Relaxed structures from a DFT study of these cases:
- MoOF4 adsorbed on bare Co(0001)
- the reaction MoOF4 → MoOF3* + F* on bare Co(0001)
- the reaction MoOF4 → MoF4* + O* on bare Co(0001)

They can include metastable forms and reference structures, such as a clean host or a free molecule. Learned potentials proposed many of the starting structures, and made any amorphous part.

A slab (Co64F4MoO, net moment 116 μB), relaxed in r2SCAN+rVV10 with the first 32 atoms held:
70
Lattice="9.8533 0 0 -4.9267 8.5332 0 0 0 25" pbc="T T F"
Co 0 1.422 6
Co 2.463 1.422 6
Co 4.927 1.422 6
Co 7.39 1.422 6
Co -1.232 3.556 6
Co 1.232 3.556 6
Co 3.695 3.556 6
Co 6.158 3.556 6
Co -2.463 5.689 6
Co 0 5.689 6
Co 2.463 5.689 6
Co 4.927 5.689 6
Co -3.695 7.822 6
Co -1.232 7.822 6
Co 1.232 7.822 6
Co 3.695 7.822 6
Co 1.232 0.711 8.001
Co 3.695 0.711 8.001
Co 6.158 0.711 8.001
Co 8.622 0.711 8.001
Co 0 2.844 8.001
Co 2.463 2.844 8.001
Co 4.927 2.844 8.001
Co 7.39 2.844 8.001
Co -1.232 4.978 8.001
Co 1.232 4.978 8.001
Co 3.695 4.978 8.001
Co 6.158 4.978 8.001
Co -2.463 7.111 8.001
Co 0 7.111 8.001
Co 2.463 7.111 8.001
Co 4.927 7.111 8.001
Co 4.92 1.431 10.047
Co 3.689 3.564 10.039
Co 6.151 3.564 10.039
Co -2.469 5.686 10.045
Co 2.456 5.686 10.045
Co -1.24 7.825 10.046
Co 1.227 7.825 10.047
Co -0.006 1.433 10.114
Co 2.454 1.424 10.052
Co 7.386 1.424 10.051
Co -1.221 3.55 10.078
Co 1.208 3.551 10.08
Co -0.006 5.695 10.053
Co 4.92 5.708 10.08
Co -3.719 7.824 10.094
Co 3.707 7.823 10.093
Co 1.29 0.711 12.005
Co 3.716 0.714 11.956
Co 6.127 0.714 11.957
Co 8.554 0.711 12.002
Co 2.476 2.867 11.953
Co 4.921 2.864 11.969
Co 7.366 2.867 11.952
Co -1.235 4.984 11.972
Co 1.225 4.984 11.974
Co 3.687 4.979 11.972
Co 6.155 4.979 11.971
Co -2.441 7.09 11.959
Co -0.005 7.107 11.971
Co 2.43 7.09 11.96
Co -0.006 2.85 12.121
Co 4.921 7.11 12.114
F 1.808 0.71 14.119
F 8.031 0.711 14.123
F 4.919 7.371 14.232
F -0.007 2.591 14.252
Mo -0.007 0.713 14.808
O -0.006 0.705 16.46

A slab (Co64F4MoO, net moment 113.6 μB), relaxed in r2SCAN+rVV10 with the first 32 atoms held:
70
Lattice="9.8533 0 0 -4.9267 8.5332 0 0 0 25" pbc="T T F"
Co 0 1.422 6
Co 2.463 1.422 6
Co 4.927 1.422 6
Co 7.39 1.422 6
Co -1.232 3.556 6
Co 1.232 3.556 6
Co 3.695 3.556 6
Co 6.158 3.556 6
Co -2.463 5.689 6
Co 0 5.689 6
Co 2.463 5.689 6
Co 4.927 5.689 6
Co -3.695 7.822 6
Co -1.232 7.822 6
Co 1.232 7.822 6
Co 3.695 7.822 6
Co 1.232 0.711 8.001
Co 3.695 0.711 8.001
Co 6.158 0.711 8.001
Co 8.622 0.711 8.001
Co 0 2.844 8.001
Co 2.463 2.844 8.001
Co 4.927 2.844 8.001
Co 7.39 2.844 8.001
Co -1.232 4.978 8.001
Co 1.232 4.978 8.001
Co 3.695 4.978 8.001
Co 6.158 4.978 8.001
Co -2.463 7.111 8.001
Co 0 7.111 8.001
Co 2.463 7.111 8.001
Co 4.927 7.111 8.001
Co -0.035 1.442 10.014
Co 6.157 3.562 10.032
Co -0.007 5.694 10.044
Co 2.455 5.697 10.047
Co 4.916 5.686 10.04
Co -3.679 7.8 10.04
Co 1.22 7.828 10.044
Co 2.488 1.449 10.069
Co 4.918 1.422 10.065
Co 7.391 1.429 10.071
Co 1.233 3.539 10.107
Co -1.233 3.563 10.054
Co 3.676 3.562 10.073
Co -2.468 5.709 10.083
Co -1.26 7.836 10.117
Co 3.697 7.845 10.062
Co 1.234 0.713 11.858
Co 4.903 7.084 11.944
Co 6.194 0.705 11.961
Co 4.936 2.851 11.954
Co 7.368 2.868 11.964
Co -1.237 4.988 11.969
Co 1.216 4.999 11.963
Co 3.686 5.007 11.969
Co 6.15 4.969 11.964
Co 0 7.105 11.973
Co 2.459 7.119 11.964
Co 3.765 0.711 12.09
Co 8.612 0.683 12.088
Co -0.028 2.873 12.057
Co 2.494 2.903 12.115
Co -2.5 7.097 12.157
O 0.133 1.364 13.319
Mo 1.957 0.93 14.095
F 2.277 2.895 14.138
F -3.058 7.441 14.102
F 3.917 0.671 14.173
F 1.344 0.929 15.853

A slab (Co64F4MoO, net moment 114.8 μB), relaxed in r2SCAN+rVV10 with the first 32 atoms held:
70
Lattice="9.8533 0 0 -4.9267 8.5332 0 0 0 25" pbc="T T F"
Co 0 1.422 6
Co 2.463 1.422 6
Co 4.927 1.422 6
Co 7.39 1.422 6
Co -1.232 3.556 6
Co 1.232 3.556 6
Co 3.695 3.556 6
Co 6.158 3.556 6
Co -2.463 5.689 6
Co 0 5.689 6
Co 2.463 5.689 6
Co 4.927 5.689 6
Co -3.695 7.822 6
Co -1.232 7.822 6
Co 1.232 7.822 6
Co 3.695 7.822 6
Co 1.232 0.711 8.001
Co 3.695 0.711 8.001
Co 6.158 0.711 8.001
Co 8.622 0.711 8.001
Co 0 2.844 8.001
Co 2.463 2.844 8.001
Co 4.927 2.844 8.001
Co 7.39 2.844 8.001
Co -1.232 4.978 8.001
Co 1.232 4.978 8.001
Co 3.695 4.978 8.001
Co 6.158 4.978 8.001
Co -2.463 7.111 8.001
Co 0 7.111 8.001
Co 2.463 7.111 8.001
Co 4.927 7.111 8.001
Co 7.381 1.423 10.038
Co -2.464 5.685 10.033
Co -0.006 5.696 10.044
Co -3.703 7.825 10.039
Co 1.228 7.823 10.041
Co 3.693 7.825 10.039
Co -0.001 1.444 10.092
Co 2.462 1.405 10.118
Co 4.894 1.422 10.1
Co -1.22 3.549 10.08
Co 1.214 3.544 10.086
Co 6.148 3.549 10.053
Co 3.696 3.556 10.063
Co 2.465 5.675 10.052
Co 4.92 5.678 10.058
Co -1.233 7.842 10.072
Co -2.461 7.101 11.946
Co 4.899 7.081 11.949
Co 1.157 0.621 12.025
Co 6.159 0.712 11.958
Co 8.581 0.698 11.955
Co 2.432 2.849 12.018
Co 7.391 2.842 11.958
Co 4.978 2.852 12.029
Co -1.233 4.993 11.966
Co 1.216 5.016 11.96
Co 3.689 5.03 12.03
Co 6.191 4.988 11.957
Co 0.007 7.119 11.968
Co 2.451 7.11 11.954
Co 3.711 0.689 12.146
Co -0.019 2.876 12.15
F 3.761 3.628 13.486
O 0.995 0.42 13.995
F 3.582 1.007 14.206
Mo 1.836 1.925 14.171
F 0.16 2.953 14.255
F 2.317 2.804 15.738

A slab (Co64F4MoO, net moment 113.6 μB), relaxed in r2SCAN+rVV10 with the first 32 atoms held:
70
Lattice="9.8533 0 0 -4.9267 8.5332 0 0 0 25" pbc="T T F"
Co 0 1.422 6
Co 2.463 1.422 6
Co 4.927 1.422 6
Co 7.39 1.422 6
Co -1.232 3.556 6
Co 1.232 3.556 6
Co 3.695 3.556 6
Co 6.158 3.556 6
Co -2.463 5.689 6
Co 0 5.689 6
Co 2.463 5.689 6
Co 4.927 5.689 6
Co -3.695 7.822 6
Co -1.232 7.822 6
Co 1.232 7.822 6
Co 3.695 7.822 6
Co 1.232 0.711 8.001
Co 3.695 0.711 8.001
Co 6.158 0.711 8.001
Co 8.622 0.711 8.001
Co 0 2.844 8.001
Co 2.463 2.844 8.001
Co 4.927 2.844 8.001
Co 7.39 2.844 8.001
Co -1.232 4.978 8.001
Co 1.232 4.978 8.001
Co 3.695 4.978 8.001
Co 6.158 4.978 8.001
Co -2.463 7.111 8.001
Co 0 7.111 8.001
Co 2.463 7.111 8.001
Co 4.927 7.111 8.001
Co -0.035 1.442 10.014
Co 6.157 3.562 10.032
Co -0.007 5.694 10.044
Co 2.454 5.697 10.047
Co 4.916 5.686 10.041
Co -3.68 7.8 10.041
Co 1.22 7.828 10.044
Co 2.489 1.448 10.069
Co 4.919 1.422 10.064
Co 7.391 1.428 10.071
Co 1.233 3.538 10.108
Co -1.233 3.562 10.055
Co 3.676 3.562 10.072
Co -2.469 5.708 10.083
Co -1.259 7.836 10.115
Co 3.697 7.845 10.063
Co 1.234 0.714 11.858
Co 4.903 7.082 11.946
Co 6.193 0.704 11.961
Co 4.935 2.85 11.954
Co 7.366 2.866 11.964
Co -1.238 4.987 11.969
Co 1.215 4.998 11.964
Co 3.685 5.006 11.967
Co 6.149 4.968 11.965
Co 0 7.104 11.973
Co 2.458 7.117 11.965
Co 3.763 0.711 12.09
Co 8.611 0.683 12.087
Co -0.029 2.873 12.057
Co 2.494 2.903 12.117
Co -2.498 7.096 12.152
O 0.132 1.364 13.319
Mo 1.955 0.928 14.095
F 2.277 2.892 14.138
F -3.06 7.439 14.099
F 3.914 0.671 14.174
F 1.34 0.925 15.853

A slab (Co64F4MoO, net moment 113.9 μB), relaxed in r2SCAN+rVV10 with the first 32 atoms held:
70
Lattice="9.8533 0 0 -4.9267 8.5332 0 0 0 25" pbc="T T F"
Co 0 1.422 6
Co 2.463 1.422 6
Co 4.927 1.422 6
Co 7.39 1.422 6
Co -1.232 3.556 6
Co 1.232 3.556 6
Co 3.695 3.556 6
Co 6.158 3.556 6
Co -2.463 5.689 6
Co 0 5.689 6
Co 2.463 5.689 6
Co 4.927 5.689 6
Co -3.695 7.822 6
Co -1.232 7.822 6
Co 1.232 7.822 6
Co 3.695 7.822 6
Co 1.232 0.711 8.001
Co 3.695 0.711 8.001
Co 6.158 0.711 8.001
Co 8.622 0.711 8.001
Co 0 2.844 8.001
Co 2.463 2.844 8.001
Co 4.927 2.844 8.001
Co 7.39 2.844 8.001
Co -1.232 4.978 8.001
Co 1.232 4.978 8.001
Co 3.695 4.978 8.001
Co 6.158 4.978 8.001
Co -2.463 7.111 8.001
Co 0 7.111 8.001
Co 2.463 7.111 8.001
Co 4.927 7.111 8.001
Co -0.037 1.43 10.019
Co -1.24 3.57 10.033
Co 6.15 3.561 10.037
Co -0.004 5.692 10.044
Co 2.46 5.701 10.037
Co 1.226 7.829 10.03
Co 4.917 1.424 10.067
Co 7.393 1.425 10.059
Co 2.483 1.45 10.074
Co 1.255 3.546 10.068
Co 3.682 3.56 10.075
Co -2.467 5.705 10.079
Co 4.915 5.703 10.051
Co -3.686 7.78 10.063
Co -1.259 7.84 10.094
Co 3.699 7.841 10.106
Co 1.225 0.701 11.862
Co -0.026 2.877 11.924
Co 6.199 0.706 11.955
Co 7.381 2.839 11.966
Co 4.918 2.865 11.966
Co -1.234 4.962 11.966
Co 1.228 4.984 11.959
Co 3.677 4.989 11.971
Co 6.116 4.977 11.958
Co 0.021 7.101 11.952
Co 2.443 7.106 11.962
Co 3.759 0.707 12.085
Co -2.432 7.052 12.119
Co 4.877 7.102 12.11
Co 8.633 0.73 12.154
Co 2.423 2.854 12.161
O 0.181 0.069 13.381
Mo 2.002 0.462 14.118
F 1.917 2.481 14.118
F -2.608 7.03 14.145
F 3.965 0.709 14.159
F 1.477 0.478 15.903

A slab (Co64F4MoO, net moment 114.8 μB), relaxed in r2SCAN+rVV10 with the first 32 atoms held:
70
Lattice="9.8533 0 0 -4.9267 8.5332 0 0 0 25" pbc="T T F"
Co 0 1.422 6
Co 2.463 1.422 6
Co 4.927 1.422 6
Co 7.39 1.422 6
Co -1.232 3.556 6
Co 1.232 3.556 6
Co 3.695 3.556 6
Co 6.158 3.556 6
Co -2.463 5.689 6
Co 0 5.689 6
Co 2.463 5.689 6
Co 4.927 5.689 6
Co -3.695 7.822 6
Co -1.232 7.822 6
Co 1.232 7.822 6
Co 3.695 7.822 6
Co 1.232 0.711 8.001
Co 3.695 0.711 8.001
Co 6.158 0.711 8.001
Co 8.622 0.711 8.001
Co 0 2.844 8.001
Co 2.463 2.844 8.001
Co 4.927 2.844 8.001
Co 7.39 2.844 8.001
Co -1.232 4.978 8.001
Co 1.232 4.978 8.001
Co 3.695 4.978 8.001
Co 6.158 4.978 8.001
Co -2.463 7.111 8.001
Co 0 7.111 8.001
Co 2.463 7.111 8.001
Co 4.927 7.111 8.001
Co -0.004 1.428 10.039
Co 1.224 3.557 10.038
Co -0.01 5.699 10.033
Co -3.704 7.823 10.039
Co 1.229 7.822 10.044
Co 3.689 7.827 10.041
Co 2.477 1.419 10.092
Co 4.901 1.422 10.087
Co 7.374 1.439 10.052
Co -1.25 3.564 10.057
Co 3.675 3.574 10.117
Co 6.155 3.564 10.064
Co -2.48 5.693 10.053
Co 2.474 5.687 10.07
Co 4.905 5.671 10.101
Co -1.237 7.845 10.082
Co -0.043 2.842 11.948
Co 1.221 4.994 11.944
Co 1.196 0.689 11.956
Co 6.179 0.686 11.96
Co 8.611 0.707 11.954
Co 2.345 2.83 12.022
Co 4.91 2.822 12.019
Co 7.429 2.82 12.03
Co -1.211 5.009 11.956
Co 6.186 5.024 12.029
Co -2.47 7.12 11.961
Co 0.008 7.11 11.968
Co 2.47 7.12 11.968
Co 4.924 7.117 11.96
Co 3.709 0.686 12.157
Co 3.68 5.01 12.151
F 6.255 3.583 13.484
O 2.082 2.796 13.995
Mo 3.805 2.762 14.171
F 3.89 4.736 14.206
F 3.856 0.8 14.264
F 4.812 2.747 15.734

A slab (Co64F4MoO, net moment 114.9 μB), relaxed in r2SCAN+rVV10 with the first 32 atoms held:
70
Lattice="9.8533 0 0 -4.9267 8.5332 0 0 0 25" pbc="T T F"
Co 0 1.422 6
Co 2.463 1.422 6
Co 4.927 1.422 6
Co 7.39 1.422 6
Co -1.232 3.556 6
Co 1.232 3.556 6
Co 3.695 3.556 6
Co 6.158 3.556 6
Co -2.463 5.689 6
Co 0 5.689 6
Co 2.463 5.689 6
Co 4.927 5.689 6
Co -3.695 7.822 6
Co -1.232 7.822 6
Co 1.232 7.822 6
Co 3.695 7.822 6
Co 1.232 0.711 8.001
Co 3.695 0.711 8.001
Co 6.158 0.711 8.001
Co 8.622 0.711 8.001
Co 0 2.844 8.001
Co 2.463 2.844 8.001
Co 4.927 2.844 8.001
Co 7.39 2.844 8.001
Co -1.232 4.978 8.001
Co 1.232 4.978 8.001
Co 3.695 4.978 8.001
Co 6.158 4.978 8.001
Co -2.463 7.111 8.001
Co 0 7.111 8.001
Co 2.463 7.111 8.001
Co 4.927 7.111 8.001
Co 6.17 3.562 10.033
Co -3.701 7.824 10.035
Co 1.232 7.823 10.041
Co 3.692 7.832 10.045
Co -0.007 1.441 10.056
Co 2.481 1.427 10.082
Co 4.901 1.408 10.067
Co 7.385 1.444 10.063
Co -1.237 3.565 10.09
Co 1.218 3.554 10.066
Co 3.67 3.574 10.093
Co -2.462 5.69 10.059
Co -0.013 5.689 10.052
Co 2.474 5.688 10.069
Co 4.906 5.682 10.073
Co -1.237 7.844 10.079
Co 1.214 0.694 11.948
Co 4.966 2.846 11.944
Co 1.25 5.014 11.949
Co 6.179 0.712 11.965
Co 8.613 0.681 11.96
Co 0.003 2.813 12.038
Co 2.377 2.841 12.028
Co -1.235 5.034 12.044
Co 6.146 4.987 11.95
Co -2.47 7.114 11.963
Co 0.013 7.108 11.957
Co 2.457 7.126 11.968
Co 4.938 7.127 11.959
Co 3.714 0.682 12.125
Co 7.336 2.825 12.058
Co 3.716 5.01 12.126
F -1.222 3.565 13.444
O 2.311 2.842 13.973
Mo 4.061 2.807 14.079
F 4.037 0.839 14.204
F 4.097 4.776 14.199
F 5.306 2.788 15.46

A slab (Co64F4MoO, net moment 114.9 μB), relaxed in r2SCAN+rVV10 with the first 32 atoms held:
70
Lattice="9.8533 0 0 -4.9267 8.5332 0 0 0 25" pbc="T T F"
Co 0 1.422 6
Co 2.463 1.422 6
Co 4.927 1.422 6
Co 7.39 1.422 6
Co -1.232 3.556 6
Co 1.232 3.556 6
Co 3.695 3.556 6
Co 6.158 3.556 6
Co -2.463 5.689 6
Co 0 5.689 6
Co 2.463 5.689 6
Co 4.927 5.689 6
Co -3.695 7.822 6
Co -1.232 7.822 6
Co 1.232 7.822 6
Co 3.695 7.822 6
Co 1.232 0.711 8.001
Co 3.695 0.711 8.001
Co 6.158 0.711 8.001
Co 8.622 0.711 8.001
Co 0 2.844 8.001
Co 2.463 2.844 8.001
Co 4.927 2.844 8.001
Co 7.39 2.844 8.001
Co -1.232 4.978 8.001
Co 1.232 4.978 8.001
Co 3.695 4.978 8.001
Co 6.158 4.978 8.001
Co -2.463 7.111 8.001
Co 0 7.111 8.001
Co 2.463 7.111 8.001
Co 4.927 7.111 8.001
Co 1.202 3.545 10.016
Co -2.473 5.684 10.024
Co -0.009 5.681 10.031
Co 2.46 5.678 10.038
Co 4.918 5.691 10.042
Co -1.233 7.822 10.049
Co 1.227 7.818 10.022
Co 0.011 1.413 10.145
Co 2.456 1.398 10.076
Co 4.911 1.438 10.065
Co 7.405 1.427 10.083
Co -1.241 3.538 10.091
Co 3.713 3.549 10.059
Co 6.151 3.538 10.088
Co -3.702 7.838 10.057
Co 3.686 7.837 10.054
Co 6.156 0.684 11.919
Co 2.425 2.885 11.949
Co -1.24 5.006 11.946
Co -2.479 7.093 11.943
Co 0.025 7.076 11.938
Co 3.742 0.647 12.005
Co 1.234 4.979 11.958
Co 3.678 4.996 11.971
Co 6.152 5.001 11.956
Co 2.456 7.099 11.955
Co 4.916 7.109 11.959
Co 1.251 0.671 12.125
Co 8.609 0.661 12.131
Co 0.033 2.901 12.115
Co 4.931 2.871 12.11
Co 7.345 2.867 12.114
O -1.234 2.139 13.237
Mo 2.84 2.216 14.008
F 3.848 0.546 14.067
F 1.306 1.024 14.239
F 4.608 3.02 14.249
F 2.058 3.488 15.114
